Relaxed point defects in Hg2CdS3 (Cc)

Each is one defect in a periodic cell, named by the atoms that it adds and removes. Nearby atoms may have rearranged, and its site needn't be the most stable one. Unless it was free, the lattice is the bulk crystal's, which may come from another functional.

One Hg vacancy (Cd8Hg15S24), relaxed in r2SCAN+rVV10:
47
Lattice="6.0081 -6.2342 -6.7921 6.0081 6.2342 -6.7921 8.391 -6.2342 6.7931" pbc="T T T"
Hg 14.257 -3.077 -10.156
Hg 10.534 -0.897 -10.102
S 9.667 1.36 -9.601
S 9.656 -3.182 -9.425
S 13.106 -0.953 -9.384
Hg 9.527 1.281 -7.154
Hg 13.11 -5.271 -6.858
Cd 13.171 -0.937 -6.85
Hg 9.626 -3.134 -6.828
Hg 16.15 -3.116 -6.799
Hg 6.074 -5.133 -6.703
Cd 6.172 -1.091 -6.721
S 8.586 -5.327 -6.129
S 8.623 -0.917 -6.141
S 12.077 -3.088 -6.021
S 15.534 -5.319 -5.877
S 11.901 1.05 -5.928
S 8.356 3.156 -5.927
S 5.459 -3.099 -5.233
Cd 8.252 -5.181 -3.632
Hg 8.272 -1.107 -3.604
S 6.646 -3.126 -3.505
Hg 12.005 -3.099 -3.462
Cd 4.682 0.855 -3.405
Cd 11.842 0.963 -3.37
Hg 15.6 -9.341 -3.254
Hg 11.842 -7.194 -3.266
Cd 15.62 -5.205 -3.283
S 3.699 -1.343 -2.739
S 10.603 -5.089 -2.596
S 14.359 -3.12 -2.552
S 10.632 -1.105 -2.577
S 7.137 0.982 -2.615
S 10.738 -9.378 -2.478
S 14.314 -7.27 -2.476
Cd 3.642 -1.207 -0.259
Hg 10.834 -5.3 -0.052
Cd 10.825 -1.032 -0.055
Hg 14.293 -3.113 0.036
Hg 7.281 -3.151 0.637
S 13.223 -5.289 0.826
S 13.182 -0.988 0.844
S 9.716 -3.131 0.885
S 5.939 -1.075 0.901
S 9.506 -7.197 0.975
Hg 9.689 -7.185 3.742
S 8.248 -5.164 4.299

One Hg vacancy (Cd8Hg15S24, charge +2), relaxed in r2SCAN+rVV10:
47
Lattice="6.0081 -6.2342 -6.7921 6.0081 6.2342 -6.7921 8.391 -6.2342 6.7931" pbc="T T T"
Hg 10.844 -1.167 -9.51
S 9.514 0.941 -9.37
S 9.675 -3.318 -9.264
S 13.288 -1.011 -9.297
Cd 6.126 -1.391 -6.922
Hg 6.293 2.419 -6.868
Cd 13.316 -1.003 -6.754
Hg 13.197 -5.191 -6.693
Hg 9.577 1.027 -6.698
Hg 9.732 -3.483 -6.477
S 8.172 -5.288 -6.076
S 8.489 -1.182 -6.092
S 12.03 1.041 -5.983
S 15.65 -5.103 -5.939
S 12.109 -3.06 -5.905
S 8.444 3.16 -5.904
Cd 8.374 -5.216 -3.602
Hg 8.296 -1.006 -3.596
Hg 11.824 -7.375 -3.511
Cd 4.853 0.921 -3.479
Cd 11.891 1.105 -3.465
Hg 15.85 -8.945 -3.364
Cd 15.49 -5.121 -3.44
Hg 11.917 -3.165 -3.326
Hg 8.339 3.033 -3.308
Hg 4.882 -3.264 -2.908
S 10.762 -1.009 -2.662
S 14.283 -7.199 -2.61
S 10.736 -5.251 -2.596
S 7.313 -3.147 -2.56
S 3.624 -1.108 -2.574
S 10.74 -9.366 -2.452
S 7.176 0.967 -2.508
S 14.344 -3.069 -2.448
S 13.454 -11.567 -0.42
Cd 10.375 -0.949 -0.237
Hg 10.771 -5.26 -0.085
Hg 7.323 -3.156 0.045
Cd 3.595 -0.948 -0.013
Hg 10.828 -9.109 0.138
S 13.261 -9.803 0.624
S 13.21 -5.581 0.805
S 6.011 -1.09 0.767
S 9.756 -3.098 0.886
S 9.59 -7.177 1.106
Hg 9.53 -7.133 3.764
S 8.223 -4.989 4.448

One Hg vacancy (Cd8Hg15S24, charge +4), loosely relaxed in r2SCAN+rVV10:
47
Lattice="6.0081 -6.2342 -6.7921 6.0081 6.2342 -6.7921 8.391 -6.2342 6.7931" pbc="T T T"
Hg 14.333 -3.16 -10.134
Hg 10.803 -0.923 -9.601
S 9.643 -3.128 -9.397
S 13.24 -0.995 -9.356
S 9.448 1.096 -9.3
Hg 16.281 -3.144 -7.013
Hg 6.247 2.738 -6.956
Hg 9.871 -2.996 -6.881
Cd 6.221 -0.772 -6.937
Cd 13.312 -0.941 -6.806
Hg 13.137 -5.213 -6.657
Hg 9.561 1.106 -6.625
S 6.481 -4.345 -6.281
S 12 1.03 -5.978
S 15.632 -5.242 -5.899
S 8.47 -4.986 -5.872
S 12.162 -3.013 -5.926
S 8.45 -1.079 -5.939
S 8.4 3.251 -5.891
Cd 11.97 1.037 -3.474
Hg 11.778 -7.234 -3.446
Cd 15.442 -5.189 -3.401
Hg 11.826 -3.075 -3.423
Hg 8.337 -0.937 -3.414
Cd 4.883 1.051 -3.39
Cd 8.355 -5.116 -3.286
Hg 15.623 -9.179 -3.229
Hg 4.821 -3.112 -2.754
S 10.807 -9.389 -2.612
S 14.232 -7.251 -2.561
S 14.281 -3.105 -2.565
S 3.586 -0.955 -2.58
S 10.783 -0.973 -2.559
S 10.755 -5.148 -2.548
S 7.245 -3.038 -2.469
S 7.189 1.058 -2.445
Cd 10.272 -1.134 -0.174
Cd 3.473 -0.932 -0.073
Hg 10.822 -5.129 -0.048
Hg 7.172 -3.079 0.149
S 9.686 -7.231 0.832
S 5.86 -1.015 0.821
S 13.19 -5.235 0.888
S 9.588 -3.182 0.99
Hg 9.637 -7.464 3.337
S 8.408 -5.267 4.143
S 7.93 -5.663 6.168

One Hg vacancy (Cd8Hg15S24, charge +3, atomic moments summing to 0.7 μB), loosely relaxed in r2SCAN+rVV10:
47
Lattice="6.0081 -6.2342 -6.7921 6.0081 6.2342 -6.7921 8.391 -6.2342 6.7931" pbc="T T T"
Hg 10.821 -1.116 -9.489
S 9.662 -3.278 -9.281
S 13.267 -1.036 -9.252
S 9.523 0.992 -9.313
Hg 16.504 -3.046 -6.908
Hg 6.324 2.503 -6.889
Hg 13.156 -5.186 -6.68
Cd 13.309 -1.056 -6.702
Hg 9.581 -3.381 -6.616
Hg 9.623 0.975 -6.643
S 8.246 -5.343 -5.982
S 8.435 -1.161 -6.018
S 15.64 -5.191 -5.92
S 12.019 -3.085 -5.94
S 12.049 0.97 -5.884
S 8.485 3.141 -5.918
Hg 11.917 -7.293 -3.488
Cd 8.335 -5.228 -3.489
Hg 8.325 -1.012 -3.506
Cd 4.894 0.977 -3.457
Hg 15.786 -9.022 -3.359
Cd 15.519 -5.094 -3.413
Hg 11.838 -3.17 -3.406
Cd 11.916 1.074 -3.368
Hg 8.273 3.053 -3.362
Hg 4.868 -3.211 -2.862
S 10.741 -9.338 -2.588
S 14.333 -7.173 -2.609
S 10.722 -5.252 -2.595
S 3.655 -1.04 -2.563
S 10.784 -1.02 -2.593
S 7.296 -3.142 -2.526
S 14.272 -3.087 -2.474
S 7.203 0.984 -2.48
S 13.993 -11.355 -0.361
Cd 10.25 -1.085 -0.204
Cd 14.478 -7.455 -0.115
Hg 10.814 -5.234 -0.098
Cd 3.627 -1 -0.016
Hg 7.231 -3.212 0.072
S 13.238 -9.679 0.445
S 13.204 -5.446 0.828
S 6.02 -1.103 0.784
S 9.663 -3.199 0.917
S 9.655 -7.224 1.014
Hg 9.634 -7.387 3.581
S 8.346 -5.013 4.391

One Hg vacancy (Cd8Hg15S24, charge +1, atomic moments summing to 0.6 μB), relaxed in r2SCAN+rVV10:
47
Lattice="6.0081 -6.2342 -6.7921 6.0081 6.2342 -6.7921 8.391 -6.2342 6.7931" pbc="T T T"
Hg 14.272 -3.065 -10.214
Hg 10.492 -0.89 -10.021
S 9.721 1.407 -9.599
S 9.617 -3.173 -9.395
S 13.066 -1.006 -9.348
Hg 9.539 1.242 -7.142
Hg 16.16 -3.103 -6.912
Hg 13.149 -5.274 -6.752
Hg 9.649 -3.154 -6.826
Cd 13.178 -0.955 -6.814
Hg 6.117 -5.455 -6.741
Cd 6.128 -0.932 -6.745
S 8.574 -5.347 -6.123
S 8.578 -0.941 -6.141
S 12.057 -3.093 -5.998
S 8.341 3.144 -5.961
S 15.568 -5.274 -5.869
S 11.887 1.021 -5.916
S 5.646 -3.147 -5.275
S 6.806 -3.103 -3.66
Cd 8.296 -5.354 -3.615
Hg 8.32 -0.772 -3.632
Hg 11.998 -3.101 -3.45
Cd 4.639 0.872 -3.378
Cd 11.847 0.938 -3.358
Hg 11.872 -7.16 -3.279
Cd 15.66 -5.156 -3.286
Hg 15.567 -9.319 -3.242
S 3.721 -1.367 -2.772
S 10.605 -5.087 -2.577
S 14.358 -3.096 -2.563
S 10.621 -1.118 -2.561
S 10.747 -9.367 -2.547
S 14.327 -7.221 -2.486
S 7.072 1.071 -2.54
Cd 3.644 -1.227 -0.288
Hg 10.752 -5.292 -0.032
Hg 14.289 -3.136 -0.008
Cd 10.765 -1.039 -0.043
Hg 7.241 -3.166 0.67
S 13.148 -5.242 0.862
S 9.676 -3.13 0.911
S 5.919 -1.076 0.892
S 13.107 -1.075 0.91
S 9.511 -7.235 0.981
Hg 9.706 -7.169 3.712
S 8.25 -5.164 4.3
